Relaxed structures from a DFT study of interstitial H in amorphous In-Ga-Zn oxide (In:Ga:Zn = 4:2:3)

They can include metastable forms and reference structures, such as a clean host or a free molecule. Learned potentials proposed many of the starting structures, and made any amorphous part.

A periodic cell (Ga16HIn32O96Zn24, charge +1), relaxed in HSE06:
169
Lattice="13.0345 0 0 0 13.0345 0 0 0 13.0345" pbc="T T T"
Zn 8.835 0.061 0.003
In 11.697 2.691 0.001
In 12.559 6.403 0.151
O 10.808 7.682 0.297
In 8.213 4.181 0.393
O 12.85 4.383 0.378
O 0.125 1.219 0.582
O 5.79 0.28 0.817
O 7.691 8.484 0.783
In 3.28 5.548 0.923
Zn 9.111 7.037 0.944
O 8.156 11.483 0.911
O 6.34 3.36 1.017
Zn 1.741 8.469 1.294
O 4.842 9.969 1.416
In 12.001 12.539 1.369
O 8.394 1.295 1.546
O 3.089 0.885 1.599
Zn 11.435 9.015 1.613
Ga 6.632 1.642 1.659
O 12.442 10.589 1.724
In 6.18 11.485 1.718
O 12.993 7.606 1.857
Ga 1.353 1.148 1.955
O 11.169 2.907 2.051
O 8.657 5.449 2.073
O 2.991 7.207 2.179
O 2.071 10.068 2.261
O 3.477 4.23 2.477
Zn 5.298 3.869 2.622
Zn 7.805 8.975 2.703
Zn 9.211 11.342 2.658
O 9.847 9.39 2.77
O 0.526 12.77 2.89
In 9.786 1.735 2.988
Zn 12.624 3.621 2.95
O 10.507 12.743 3.033
O 1.131 2.45 3.213
Zn 3.719 10.338 3.186
Ga 0.729 10.891 3.174
Zn 4.133 0.705 3.29
O 5.738 1.902 3.276
O 7.418 10.799 3.341
O 4.902 11.941 3.435
Ga 7.779 5.674 3.655
In 0.103 6.929 3.795
O 7.37 7.507 3.817
Ga 3.305 7.528 3.933
O 6.25 4.737 4.068
O 0.506 4.935 4.053
In 2.496 3.933 4.238
O 8.519 2.891 4.312
O 4.41 8.889 4.443
O 12.686 9.989 4.489
O 11.366 7.312 4.719
In 10.719 9.307 4.679
O 2.177 11.011 4.704
Zn 1.033 1.146 4.75
O 10.964 1.845 4.8
O 1.615 7.855 4.79
Zn 6.181 11.211 4.75
O 3.022 0.926 4.86
O 3.388 5.97 4.952
In 6.513 2.588 5.11
In 11.119 12.829 5.266
Ga 9.945 3.233 5.441
O 4.212 3.346 5.447
O 8.532 5.764 5.355
O 9.924 11.106 5.367
O 11.1 4.66 5.511
Ga 7.595 7.843 5.621
Zn 3.308 12.199 5.65
Ga 10.248 6.361 5.842
O 1.399 2.98 5.88
In 5.112 5.26 5.893
In 1.25 9.616 5.865
O 0.021 13.026 5.865
O 7.011 9.656 5.961
O 9.363 8.284 6.131
O 6.947 0.868 6.245
In 13.003 4.376 6.307
O 5.008 11.407 6.346
In 4.985 9.175 6.48
Zn 2.45 6.745 6.612
O 6.112 7.142 6.598
In 3.138 2.074 6.809
O 6.495 3.872 6.8
In 8.609 10.684 6.879
O 2.967 8.7 7.017
O 10.279 0.153 7.207
O 9.306 3.213 7.18
Zn 8.137 5.002 7.237
O 0.772 6.034 7.189
O 2.861 0.004 7.447
O 9.788 6.142 7.642
O 0.502 10.468 7.591
In 0.931 12.465 7.646
In 8.497 1.169 7.661
O 3.933 5.793 7.704
In 5.64 12.905 7.689
O 4.852 1.843 8.1
O 7.771 12.152 8.205
O 12.255 3.918 8.296
Ga 9.88 7.914 8.359
O 11.718 7.965 8.452
O 9.194 9.678 8.535
Ga 6.06 3.351 8.607
Ga 10.491 3.611 8.619
O 2.306 2.817 8.696
O 5.194 9.028 8.729
Ga 11.178 0.378 8.814
In 5.472 6.66 8.826
O 12.967 0.685 8.936
O 7.003 5.195 8.854
Zn 2.986 4.662 9.016
Zn 12.844 9.434 9.036
In 12.979 6.376 9.112
In 3.022 8.994 9.07
O 7.295 2.048 9.184
Zn 0.443 2.619 9.219
O 10.207 1.847 9.31
O 1.245 8.084 9.555
O 5.15 12.433 9.661
Zn 3.742 1.992 9.849
O 4.734 3.992 9.815
O 2.407 10.765 9.912
O 10.737 12.025 9.885
O 9.633 4.284 10.03
In 8.797 11.278 9.971
O 1.495 5.25 10.11
O 9.436 7.463 10.114
O 3.763 7.254 10.251
Ga 6.154 9.195 10.328
Ga 3.524 12.085 10.43
In 8.278 5.77 10.456
O 6.645 7.372 10.457
Zn 6.398 0.568 10.65
In 8.75 2.437 10.789
O 12.374 9.807 10.896
O 2.662 0.647 10.981
H 4.26 7.718 10.968
O 7.261 10.409 11.011
O 12.281 6.705 11.144
Zn 1.926 7.168 11.146
O 8.21 0.336 11.199
O 0.104 2.559 11.217
In 10.906 8.316 11.246
O 5.067 1.758 11.456
O 7.296 3.849 11.504
Ga 11.438 11.456 11.53
Zn 0.749 0.721 11.569
Zn 1.147 10.382 11.562
O 9.942 10.207 11.71
O 5.066 8.859 11.842
In 5.236 3.859 11.932
In 1.322 4.171 11.886
O 0.163 11.999 11.963
O 3.938 11.651 12.204
O 8.171 6.119 12.529
O 2.287 9.123 12.511
O 9.713 2.933 12.605
O 3.2 3.788 12.603
In 6.362 7.324 12.659
Zn 8.293 10.014 12.709
In 3.972 0.647 12.829
O 1.66 6.266 12.807
O 10.744 12.769 12.802
Ga 3.936 9.932 12.882
O 5.118 5.769 12.996

A periodic cell (Ga16HIn32O96Zn24, charge +1), relaxed in r2SCAN:
169
Lattice="13.0345 0 0 0 13.0345 0 0 0 13.0345" pbc="T T T"
Zn 8.85 0.079 0.003
In 11.716 2.664 0.003
In 12.539 6.4 0.138
O 10.803 7.709 0.294
In 8.25 4.181 0.385
O 12.86 4.38 0.369
O 0.188 1.228 0.574
O 5.815 0.283 0.758
O 7.711 8.495 0.816
In 3.273 5.559 0.919
O 8.199 11.499 0.926
O 6.34 3.374 0.994
Zn 9.131 7.042 0.967
Zn 1.74 8.481 1.261
In 12.034 12.552 1.342
O 4.854 9.971 1.416
O 8.399 1.315 1.516
O 3.124 0.87 1.612
Ga 6.631 1.646 1.64
Zn 11.458 9.038 1.595
O 12.492 10.594 1.682
In 6.209 11.491 1.714
O 13.002 7.632 1.832
Ga 1.389 1.156 1.966
O 11.202 2.895 2.065
O 8.696 5.443 2.059
O 2.97 7.22 2.186
O 2.118 10.071 2.235
O 3.509 4.22 2.455
Zn 5.339 3.914 2.61
Zn 7.866 8.968 2.718
Zn 9.243 11.337 2.693
O 9.892 9.39 2.765
O 0.546 12.78 2.903
In 9.787 1.724 2.986
Zn 12.632 3.605 3.003
O 10.546 12.743 3.012
Ga 0.767 10.898 3.144
O 5.726 1.917 3.244
O 1.163 2.449 3.233
Zn 3.754 10.345 3.195
Zn 4.157 0.7 3.294
O 7.442 10.775 3.348
O 4.944 11.948 3.435
Ga 7.864 5.635 3.677
In 0.161 6.922 3.754
O 7.595 7.489 3.878
Ga 3.358 7.554 3.928
O 6.276 4.782 4.055
O 0.567 4.927 4.057
In 2.552 3.94 4.235
O 8.465 2.835 4.259
O 12.725 9.984 4.447
O 4.468 8.909 4.459
O 11.436 7.294 4.739
In 10.764 9.276 4.682
O 2.21 11.024 4.672
Zn 1.075 1.127 4.755
O 10.92 1.885 4.828
O 1.65 7.842 4.815
Zn 6.21 11.208 4.768
O 3.066 0.912 4.873
O 3.439 5.981 4.929
In 6.475 2.591 5.104
In 11.161 12.853 5.23
O 8.759 5.414 5.277
O 9.954 11.099 5.274
Ga 9.868 3.354 5.374
O 4.266 3.362 5.452
O 11.213 4.631 5.503
Ga 7.617 7.998 5.646
Zn 3.34 12.182 5.654
Ga 10.316 6.309 5.844
O 0.056 0.01 5.895
O 1.46 2.942 5.878
In 5.176 5.331 5.909
In 1.267 9.639 5.854
O 7.102 9.768 6.019
O 9.416 8.169 6.176
O 6.916 0.865 6.255
In 0.03 4.326 6.314
O 5.017 11.4 6.344
O 6.178 7.193 6.505
Zn 2.493 6.821 6.556
In 5.04 9.165 6.559
In 3.188 2.068 6.809
O 6.514 3.883 6.803
In 8.721 10.89 6.904
O 2.964 8.737 7.006
O 9.301 3.222 7.147
O 10.226 0.013 7.185
Zn 8.136 5.031 7.216
O 1.055 5.81 7.344
O 2.923 13.031 7.475
In 8.505 1.211 7.64
O 0.447 10.473 7.563
O 3.938 5.82 7.694
O 9.837 6.059 7.654
In 0.98 12.447 7.689
In 5.621 12.897 7.716
O 4.852 1.891 8.161
O 12.268 3.97 8.323
Ga 9.897 7.939 8.261
O 11.757 7.925 8.292
O 7.747 12.214 8.261
O 9.303 9.754 8.494
Ga 6.098 3.351 8.617
Ga 10.477 3.677 8.567
O 2.271 2.837 8.693
Zn 2.601 4.757 8.657
Ga 11.169 0.361 8.769
O 5.118 9.245 8.762
O 12.957 0.689 8.922
O 7.075 5.153 8.867
Zn 12.816 9.412 9
In 12.919 6.343 9.111
In 3.006 9.034 9.072
O 10.203 1.855 9.219
O 7.308 2.046 9.206
Zn 0.398 2.603 9.233
In 5.268 6.218 9.254
O 1.223 8.087 9.525
O 5.152 12.448 9.696
O 4.793 4.143 9.826
Zn 3.705 2.085 9.867
O 2.322 10.843 9.861
O 10.726 12.059 9.897
O 9.438 7.523 10.034
In 8.776 11.305 10.001
O 9.708 4.288 10.063
O 1.454 5.275 10.13
O 3.713 7.305 10.339
Ga 6.125 9.168 10.293
In 8.342 5.795 10.443
Ga 3.498 12.112 10.408
O 6.604 7.328 10.473
Zn 6.407 0.6 10.641
In 8.794 2.431 10.775
O 12.363 9.833 10.846
O 2.649 0.691 10.966
O 7.289 10.321 11.023
O 12.242 6.744 11.129
Zn 1.858 7.197 11.145
H 4.209 7.813 11.051
O 8.214 0.311 11.195
O 0.094 2.547 11.209
In 10.871 8.364 11.247
O 5.056 1.8 11.408
O 7.334 3.852 11.501
Zn 1.134 10.395 11.537
Ga 11.441 11.496 11.525
Zn 0.76 0.724 11.583
O 9.953 10.256 11.755
In 1.339 4.158 11.879
O 5.059 8.873 11.855
In 5.272 3.859 11.977
O 0.165 12.004 11.99
O 3.885 11.666 12.192
O 8.212 6.149 12.52
O 2.274 9.136 12.48
O 9.732 2.907 12.607
O 3.214 3.768 12.617
In 6.38 7.35 12.677
Zn 8.294 10.018 12.732
In 3.971 0.674 12.809
O 1.65 6.285 12.806
O 10.768 12.863 12.777
Ga 3.925 9.955 12.889
O 5.121 5.79 12.992

A periodic cell (Ga16HIn32O96Zn24, charge +1), relaxed in HSE06:
169
Lattice="13.0345 0 0 0 13.0345 0 0 0 13.0345" pbc="T T T"
Zn 8.841 0.07 0.003
In 11.721 2.709 0.027
In 12.568 6.418 0.144
O 12.86 4.407 0.316
O 10.82 7.696 0.301
In 8.243 4.167 0.375
O 0.135 1.231 0.592
O 5.797 0.289 0.803
O 7.718 8.473 0.783
In 3.29 5.563 0.925
Zn 9.134 7.017 0.933
O 8.168 11.489 0.915
O 6.341 3.375 1.007
Zn 1.764 8.47 1.279
O 4.849 9.985 1.407
In 12.013 12.545 1.359
O 8.397 1.323 1.52
O 3.095 0.886 1.589
Zn 11.462 9.026 1.614
Ga 6.633 1.654 1.655
O 12.472 10.6 1.702
In 6.197 11.491 1.719
O 13.012 7.614 1.852
Ga 1.364 1.161 1.961
O 8.68 5.426 2.038
O 11.185 2.943 2.075
O 3.013 7.22 2.191
O 2.098 10.055 2.268
O 3.501 4.24 2.473
Zn 5.328 3.904 2.626
Zn 7.87 8.964 2.688
Zn 9.225 11.349 2.68
O 9.889 9.41 2.767
O 0.54 12.775 2.887
In 9.78 1.754 2.98
O 10.518 12.772 3.021
Zn 12.596 3.57 3.104
O 1.154 2.447 3.236
Zn 3.743 10.347 3.19
Ga 0.75 10.896 3.154
Zn 4.149 0.706 3.272
O 5.729 1.92 3.259
O 7.429 10.769 3.335
O 4.929 11.95 3.43
Ga 7.859 5.629 3.659
In 0.152 6.917 3.773
O 7.578 7.476 3.842
Ga 3.356 7.551 3.938
O 6.279 4.777 4.062
O 0.56 4.931 4.09
In 2.543 3.947 4.244
O 8.465 2.812 4.281
O 4.449 8.916 4.47
O 12.727 9.965 4.457
O 11.431 7.311 4.723
In 10.761 9.3 4.673
O 2.19 11.041 4.692
Zn 1.09 1.124 4.752
O 10.935 1.938 4.801
O 1.645 7.831 4.822
Zn 6.185 11.197 4.754
O 3.072 0.924 4.865
O 3.443 5.985 4.944
In 6.48 2.598 5.11
O 8.786 5.385 5.238
In 11.123 12.905 5.23
O 9.97 11.122 5.308
Ga 9.864 3.392 5.377
O 4.258 3.371 5.457
O 11.221 4.66 5.556
Ga 7.602 8.004 5.6
Zn 3.345 12.194 5.654
Ga 10.297 6.344 5.822
In 1.277 9.634 5.845
O 0.02 0.023 5.862
O 1.462 2.959 5.884
In 5.175 5.329 5.91
O 7.077 9.764 5.999
O 9.399 8.21 6.085
O 6.917 0.885 6.269
In 0.031 4.328 6.35
O 5.017 11.409 6.355
O 6.175 7.195 6.465
Zn 2.498 6.811 6.566
In 5.036 9.158 6.557
In 3.187 2.071 6.804
O 6.512 3.891 6.803
In 8.698 10.837 6.879
O 2.97 8.729 7.008
O 10.237 0.079 7.181
O 9.313 3.221 7.156
Zn 8.14 5.029 7.219
O 1.054 5.808 7.375
O 2.875 0.018 7.452
In 8.504 1.21 7.636
O 9.766 6.144 7.617
O 0.488 10.476 7.559
In 0.944 12.464 7.631
O 3.955 5.809 7.707
In 5.644 12.898 7.707
O 4.852 1.883 8.148
O 7.774 12.19 8.231
O 12.268 3.918 8.322
Ga 9.905 7.934 8.296
O 11.763 7.922 8.319
O 9.287 9.724 8.471
Ga 6.101 3.34 8.612
Ga 10.493 3.612 8.584
O 2.283 2.835 8.694
Zn 2.593 4.753 8.659
Ga 11.16 0.353 8.778
O 5.124 9.247 8.75
O 12.944 0.669 8.903
O 7.074 5.144 8.877
Zn 12.83 9.425 8.994
In 12.963 6.39 9.142
In 3.023 9.035 9.062
O 7.313 2.038 9.194
Zn 0.412 2.576 9.242
O 10.197 1.836 9.254
In 5.267 6.184 9.274
O 1.247 8.106 9.54
O 5.15 12.471 9.674
O 4.811 4.125 9.837
Zn 3.711 2.063 9.863
O 2.368 10.814 9.891
O 10.715 12.041 9.891
O 9.692 4.278 10.037
In 8.784 11.275 9.972
O 1.467 5.292 10.144
O 9.463 7.509 10.065
O 3.737 7.316 10.334
Ga 6.128 9.151 10.279
In 8.353 5.79 10.428
Ga 3.517 12.107 10.412
O 6.604 7.316 10.46
Zn 6.405 0.612 10.636
In 8.788 2.428 10.784
O 12.361 9.831 10.844
O 2.659 0.67 10.981
H 4.234 7.819 11.04
O 7.294 10.313 10.983
O 12.272 6.767 11.144
O 8.208 0.331 11.201
O 0.13 2.547 11.222
Zn 1.896 7.215 11.167
In 10.89 8.358 11.264
O 5.047 1.793 11.43
O 7.327 3.817 11.514
Zn 1.139 10.396 11.529
Ga 11.435 11.481 11.525
Zn 0.761 0.72 11.603
O 9.949 10.231 11.732
In 1.351 4.17 11.877
O 5.08 8.863 11.851
In 5.271 3.846 11.987
O 0.156 12.001 11.978
O 3.933 11.662 12.186
O 8.204 6.12 12.496
O 2.288 9.147 12.496
O 9.748 2.921 12.6
O 3.217 3.798 12.617
In 6.39 7.329 12.658
Zn 8.284 10.02 12.71
In 3.979 0.652 12.817
O 1.671 6.3 12.826
O 10.75 12.789 12.801
Ga 3.944 9.949 12.873
O 5.128 5.785 12.985

A periodic cell (Ga16HIn32O96Zn24, charge +1), relaxed in r2SCAN:
169
Lattice="13.0345 0 0 0 13.0345 0 0 0 13.0345" pbc="T T T"
Zn 8.868 0.116 0.007
In 12.491 6.343 0.166
O 10.726 7.621 0.314
In 8.204 4.158 0.393
O 0.321 0.939 0.523
O 12.761 4.261 0.531
O 5.787 0.261 0.735
O 11.921 10.805 0.693
O 7.616 8.492 0.772
In 3.223 5.55 0.931
O 8.172 11.522 0.886
O 6.298 3.341 0.988
Zn 9.026 7.025 0.955
Zn 1.669 8.617 1.391
Zn 11.355 9.142 1.418
O 4.806 9.975 1.406
O 3.159 0.766 1.643
O 8.374 1.314 1.556
Ga 6.597 1.617 1.622
In 11.878 12.692 1.585
In 6.172 11.503 1.706
O 12.93 7.753 1.774
Ga 1.42 1.048 1.963
O 11.417 2.315 1.99
O 8.715 5.397 2.084
O 2.873 7.245 2.172
O 1.977 10.226 2.373
Zn 12.76 3.607 2.524
O 3.472 4.223 2.451
Zn 5.287 3.853 2.6
Zn 9.159 11.328 2.641
Zn 7.799 8.948 2.674
O 9.877 9.425 2.712
In 9.747 1.74 3.03
O 0.481 12.739 2.98
Zn 3.77 10.284 3.124
O 10.424 12.696 3.136
O 1.183 2.417 3.152
O 5.737 1.866 3.261
O 7.388 10.754 3.313
Zn 4.143 0.69 3.359
O 4.888 11.905 3.463
Ga 7.799 5.615 3.648
Ga 0.948 11.073 3.616
In 0.043 6.915 3.675
O 7.381 7.469 3.759
O 0.445 4.91 3.87
Ga 3.225 7.519 3.943
O 6.233 4.727 4.029
In 2.472 3.947 4.202
O 8.506 3.021 4.253
O 4.347 8.88 4.43
O 12.647 10.092 4.491
In 10.684 9.331 4.647
O 11.395 7.362 4.748
O 1.52 7.862 4.723
Zn 0.972 1.277 4.779
Zn 6.183 11.156 4.763
O 2.968 0.88 4.885
O 10.848 1.812 4.885
O 3.328 5.944 4.925
O 2.144 10.975 5.043
In 6.515 2.567 5.102
O 4.225 3.304 5.378
Ga 9.91 3.284 5.448
O 11.044 4.725 5.448
O 8.493 5.793 5.375
O 9.856 11.103 5.366
In 11.08 12.802 5.353
Ga 7.561 7.804 5.578
O 0.022 0.016 5.827
O 1.377 3.043 5.846
Ga 10.219 6.426 5.84
Zn 3.383 12.221 5.75
In 5.116 5.241 5.851
O 6.979 9.624 5.938
In 1.133 9.441 6.013
O 9.33 8.301 6.079
O 7.034 0.84 6.216
In 12.955 4.461 6.222
O 5.039 11.384 6.378
O 6.066 7.127 6.534
In 4.947 9.121 6.494
Zn 2.472 6.616 6.659
In 3.145 2.102 6.806
O 6.516 3.86 6.775
In 8.581 10.627 6.902
O 2.902 8.586 7.039
O 9.278 3.213 7.184
Zn 8.129 5.022 7.246
O 0.723 6.098 7.21
O 10.35 0.035 7.337
O 2.876 0.019 7.522
O 3.946 5.648 7.619
O 9.779 6.178 7.645
O 0.357 10.453 7.637
In 0.945 12.428 7.574
In 8.569 1.134 7.684
In 5.726 12.9 7.7
O 4.899 1.835 8.061
O 12.192 3.879 8.146
O 7.8 12.133 8.231
Ga 9.881 7.903 8.423
Ga 6.091 3.342 8.591
Ga 10.478 3.582 8.614
O 11.72 7.994 8.55
O 9.253 9.679 8.565
O 2.373 2.853 8.66
O 5.168 8.96 8.71
O 6.998 5.171 8.847
In 5.379 6.555 8.92
Ga 11.229 0.321 8.957
O 0.003 0.65 8.957
In 3.035 8.79 9.123
O 7.31 2.019 9.181
Zn 0.537 3.047 9.209
Zn 3.006 4.79 9.154
In 13.012 6.43 9.225
Zn 12.784 9.494 9.159
O 10.223 1.819 9.327
O 5.212 12.373 9.659
Zn 3.797 2.007 9.789
O 4.758 3.993 9.821
O 1.184 8.132 9.813
O 2.452 10.667 9.883
O 9.624 4.278 10.015
O 1.241 4.9 10.02
O 3.58 6.895 10.025
In 8.86 11.281 10.027
O 10.823 12.03 10.12
O 9.381 7.465 10.155
Ga 6.123 9.172 10.303
Ga 3.555 12.033 10.344
In 8.246 5.751 10.482
O 6.627 7.349 10.465
Zn 6.408 0.517 10.686
O 2.73 0.634 10.816
Zn 0.8 0.747 10.78
In 8.744 2.429 10.793
O 12.363 9.823 11.037
O 7.234 10.402 10.979
O 8.225 0.304 11.204
O 0.031 2.519 11.184
O 12.144 6.615 11.182
In 10.859 8.304 11.293
O 5.08 1.741 11.437
Zn 2.227 7.335 11.372
O 7.283 3.843 11.491
Zn 1.193 10.274 11.453
O 0.349 12.108 11.739
O 5.017 8.89 11.797
O 9.87 10.198 11.756
In 5.217 3.839 11.947
Ga 11.437 11.377 11.879
In 1.254 4.094 11.968
O 3.847 11.662 12.175
O 9.715 2.942 12.609
O 3.162 3.702 12.622
O 8.078 6.11 12.562
In 6.259 7.33 12.618
O 2.281 9.091 12.585
H 0.512 12.57 12.597
Zn 8.195 10.008 12.698
O 10.833 0.114 12.809
In 3.913 0.666 12.786
O 1.595 6.163 12.754
Ga 3.951 9.953 12.838
In 11.677 2.296 12.899
O 5.053 5.747 13.013

A periodic cell (Ga16HIn32O96Zn24, charge +1), relaxed in HSE06:
169
Lattice="13.0345 0 0 0 13.0345 0 0 0 13.0345" pbc="T T T"
Zn 8.854 0.12 0.009
In 12.514 6.341 0.181
O 10.751 7.595 0.318
In 8.199 4.138 0.382
O 12.777 4.272 0.515
O 0.272 0.939 0.551
O 7.649 8.467 0.74
O 11.911 10.785 0.683
O 5.774 0.284 0.764
In 3.24 5.566 0.933
Zn 9.043 6.989 0.931
O 8.148 11.513 0.866
O 6.298 3.345 0.999
Zn 1.688 8.615 1.414
Zn 11.359 9.123 1.424
O 4.826 9.986 1.408
O 3.132 0.778 1.618
O 8.366 1.306 1.581
Ga 6.597 1.633 1.648
In 11.869 12.652 1.578
In 6.17 11.518 1.704
O 12.946 7.737 1.79
Ga 1.397 1.049 1.967
O 11.377 2.409 1.992
O 8.703 5.369 2.063
O 2.905 7.252 2.188
O 1.981 10.222 2.399
Zn 12.767 3.631 2.528
O 3.464 4.254 2.463
Zn 5.274 3.856 2.614
Zn 7.808 8.958 2.634
Zn 9.148 11.341 2.625
O 9.887 9.448 2.705
In 9.752 1.755 3.024
O 0.47 12.724 2.961
O 1.18 2.423 3.149
Zn 3.782 10.283 3.115
O 10.421 12.711 3.121
Zn 4.135 0.694 3.335
O 5.733 1.881 3.28
O 7.382 10.755 3.295
O 4.887 11.915 3.448
Ga 7.79 5.605 3.624
Ga 0.947 11.077 3.624
In 0.053 6.927 3.696
O 7.386 7.457 3.691
O 0.454 4.931 3.875
O 6.232 4.723 4.039
Ga 3.232 7.529 3.962
In 2.466 3.972 4.21
O 8.507 3.017 4.254
O 4.33 8.903 4.458
O 12.662 10.076 4.488
In 10.696 9.347 4.626
O 11.406 7.377 4.744
O 1.523 7.865 4.746
Zn 6.155 11.132 4.747
Zn 0.983 1.295 4.784
O 2.977 0.893 4.877
O 10.826 1.822 4.88
O 3.326 5.959 4.946
In 6.528 2.597 5.103
O 2.12 11.012 5.061
O 8.508 5.777 5.335
O 4.203 3.337 5.396
Ga 9.905 3.304 5.445
O 9.888 11.113 5.382
In 11.063 12.83 5.354
O 11.048 4.739 5.475
Ga 7.537 7.823 5.499
O 0 0.041 5.814
O 1.38 3.063 5.847
Ga 10.202 6.455 5.809
Zn 3.388 12.232 5.757
In 5.108 5.267 5.868
O 6.965 9.637 5.919
O 9.3 8.323 5.962
In 1.158 9.462 6.013
O 7.029 0.885 6.24
In 12.946 4.452 6.247
O 6.059 7.138 6.42
O 5.043 11.405 6.38
In 4.966 9.088 6.53
Zn 2.467 6.638 6.671
In 3.149 2.1 6.784
O 6.494 3.877 6.775
In 8.584 10.585 6.865
O 2.901 8.594 7.049
O 9.266 3.218 7.178
Zn 8.114 5.054 7.217
O 10.355 0.068 7.332
O 0.744 6.048 7.257
O 2.833 0.049 7.503
In 0.917 12.45 7.547
O 9.747 6.239 7.61
O 0.377 10.469 7.629
In 8.571 1.13 7.681
O 3.932 5.66 7.656
In 5.752 12.895 7.688
O 4.892 1.846 8.066
O 12.178 3.79 8.12
O 7.824 12.106 8.196
Ga 9.907 7.888 8.466
O 9.272 9.649 8.521
Ga 6.106 3.323 8.578
Ga 10.466 3.55 8.604
O 11.74 7.979 8.581
O 2.356 2.786 8.67
O 5.149 9.074 8.71
O 7.045 5.138 8.856
Ga 11.209 0.313 8.963
O 13.017 0.619 8.973
Zn 2.93 4.667 9.053
In 3.066 8.8 9.123
Zn 12.806 9.497 9.147
O 7.311 2.006 9.174
Zn 0.499 3.009 9.235
In 5.292 6.287 9.169
O 10.198 1.804 9.329
In 0.024 6.456 9.255
O 5.198 12.437 9.639
Zn 3.775 1.894 9.76
O 4.794 4.112 9.806
O 1.206 8.151 9.806
O 2.47 10.651 9.918
O 9.647 4.267 10.015
O 1.231 4.873 10.015
In 8.866 11.223 9.982
O 3.585 6.989 10.106
O 10.786 12.026 10.121
O 9.409 7.458 10.19
Ga 6.117 9.124 10.275
Ga 3.583 12 10.36
In 8.284 5.739 10.476
O 6.618 7.304 10.464
Zn 6.404 0.56 10.672
O 2.722 0.578 10.843
Zn 0.793 0.725 10.792
In 8.744 2.426 10.797
O 7.259 10.35 10.92
O 12.369 9.833 11.026
O 8.202 0.344 11.226
O 0.049 2.509 11.213
O 12.194 6.639 11.204
In 10.895 8.301 11.312
O 5.029 1.763 11.416
Zn 2.208 7.381 11.408
O 7.27 3.812 11.498
Zn 1.192 10.287 11.469
O 9.877 10.174 11.741
O 5.082 8.888 11.827
O 0.326 12.111 11.768
Ga 11.418 11.369 11.877
In 5.208 3.831 11.958
In 1.263 4.105 11.971
O 3.924 11.65 12.175
O 8.089 6.076 12.541
O 9.716 2.939 12.603
O 3.164 3.742 12.621
In 6.288 7.311 12.62
O 2.299 9.118 12.608
H 0.468 12.586 12.617
Zn 8.186 10.008 12.666
O 10.821 0.098 12.825
In 3.924 0.644 12.787
O 1.607 6.17 12.772
Ga 3.987 9.939 12.838
In 11.67 2.305 12.923
O 5.062 5.75 13.003
